Relaxed structures from a DFT study of Ag (Fm-3m); in tension along [110]

They can include metastable forms, forms that only their symmetry keeps from distorting, and reference structures, such as a clean host or a free molecule. Many lattices were held, and may come from another functional.

The crystal (Ag), relaxed in r2SCAN with its tensile strain held at 1% and its other strains free:
{"group": "Immm", "cell": {"a": 2.905, "b": 2.932, "c": 4.072}, "sites": [["Ag", "2a", 0, 0, 0]]}

The crystal (Ag), relaxed in r2SCAN with its tensile strain held at 2.5% and its other strains free:
{"group": "Immm", "cell": {"a": 2.909, "b": 2.976, "c": 4.021}, "sites": [["Ag", "2a", 0, 0, 0]]}

The crystal (Ag), relaxed in r2SCAN with its tensile strain held at 5% and its other strains free:
{"group": "Immm", "cell": {"a": 2.917, "b": 3.049, "c": 3.932}, "sites": [["Ag", "2a", 0, 0, 0]]}

The crystal (Ag), relaxed in r2SCAN with its tensile strain held at 10% and its other strains free:
{"group": "Immm", "cell": {"a": 2.945, "b": 3.194, "c": 3.735}, "sites": [["Ag", "2a", 0, 0, 0]]}

The crystal (Ag), relaxed in r2SCAN with its tensile strain held at 6.25% and its other strains free:
{"group": "Immm", "cell": {"a": 2.923, "b": 3.085, "c": 3.886}, "sites": [["Ag", "2a", 0, 0, 0]]}

The crystal (Ag), relaxed in r2SCAN with its tensile strain held at 8.75% and its other strains free:
{"group": "Immm", "cell": {"a": 2.936, "b": 3.157, "c": 3.789}, "sites": [["Ag", "2a", 0, 0, 0]]}

The crystal (Ag), relaxed in r2SCAN with its tensile strain held at 7.5% and its other strains free:
{"group": "Immm", "cell": {"a": 2.929, "b": 3.121, "c": 3.838}, "sites": [["Ag", "2a", 0, 0, 0]]}

The crystal (Ag), relaxed in r2SCAN with its tensile strain held at 6.88% and its other strains free:
{"group": "Immm", "cell": {"a": 2.926, "b": 3.103, "c": 3.861}, "sites": [["Ag", "2a", 0, 0, 0]]}

The crystal (Ag), relaxed in PBEsol with its tensile strain held at 1% and its other strains free:
{"group": "Immm", "cell": {"a": 2.869, "b": 2.896, "c": 4.022}, "sites": [["Ag", "2a", 0, 0, 0]]}

The crystal (Ag), relaxed in PBEsol with its tensile strain held at 2.5% and its other strains free:
{"group": "Immm", "cell": {"a": 2.872, "b": 2.939, "c": 3.973}, "sites": [["Ag", "2a", 0, 0, 0]]}

The crystal (Ag), relaxed in PBEsol with its tensile strain held at 5% and its other strains free:
{"group": "Immm", "cell": {"a": 2.88, "b": 3.011, "c": 3.887}, "sites": [["Ag", "2a", 0, 0, 0]]}

The crystal (Ag), relaxed in PBEsol with its tensile strain held at 10% and its other strains free:
{"group": "Immm", "cell": {"a": 2.905, "b": 3.154, "c": 3.695}, "sites": [["Ag", "2a", 0, 0, 0]]}

The crystal (Ag), relaxed in PBEsol with its tensile strain held at 6.25% and its other strains free:
{"group": "Immm", "cell": {"a": 2.885, "b": 3.046, "c": 3.841}, "sites": [["Ag", "2a", 0, 0, 0]]}

The crystal (Ag), relaxed in PBEsol with its tensile strain held at 8.75% and its other strains free:
{"group": "Immm", "cell": {"a": 2.897, "b": 3.118, "c": 3.746}, "sites": [["Ag", "2a", 0, 0, 0]]}

The crystal (Ag), relaxed in PBEsol with its tensile strain held at 7.5% and its other strains free:
{"group": "Immm", "cell": {"a": 2.889, "b": 3.082, "c": 3.797}, "sites": [["Ag", "2a", 0, 0, 0]]}

The crystal (Ag), relaxed in RPBE with its tensile strain held at 1% and its other strains free:
{"group": "Immm", "cell": {"a": 2.979, "b": 3.008, "c": 4.179}, "sites": [["Ag", "2a", 0, 0, 0]]}

The crystal (Ag), relaxed in RPBE with its tensile strain held at 2.5% and its other strains free:
{"group": "Immm", "cell": {"a": 2.982, "b": 3.052, "c": 4.13}, "sites": [["Ag", "2a", 0, 0, 0]]}

The crystal (Ag), relaxed in RPBE with its tensile strain held at 5% and its other strains free:
{"group": "Immm", "cell": {"a": 2.991, "b": 3.127, "c": 4.04}, "sites": [["Ag", "2a", 0, 0, 0]]}

The crystal (Ag), relaxed in RPBE with its tensile strain held at 10% and its other strains free:
{"group": "Immm", "cell": {"a": 3.017, "b": 3.276, "c": 3.842}, "sites": [["Ag", "2a", 0, 0, 0]]}

The crystal (Ag), relaxed in RPBE with its tensile strain held at 6.25% and its other strains free:
{"group": "Immm", "cell": {"a": 2.997, "b": 3.164, "c": 3.993}, "sites": [["Ag", "2a", 0, 0, 0]]}

The crystal (Ag), relaxed in RPBE with its tensile strain held at 8.75% and its other strains free:
{"group": "Immm", "cell": {"a": 3.009, "b": 3.239, "c": 3.896}, "sites": [["Ag", "2a", 0, 0, 0]]}

The crystal (Ag), relaxed in RPBE with its tensile strain held at 7.5% and its other strains free:
{"group": "Immm", "cell": {"a": 3.002, "b": 3.201, "c": 3.945}, "sites": [["Ag", "2a", 0, 0, 0]]}
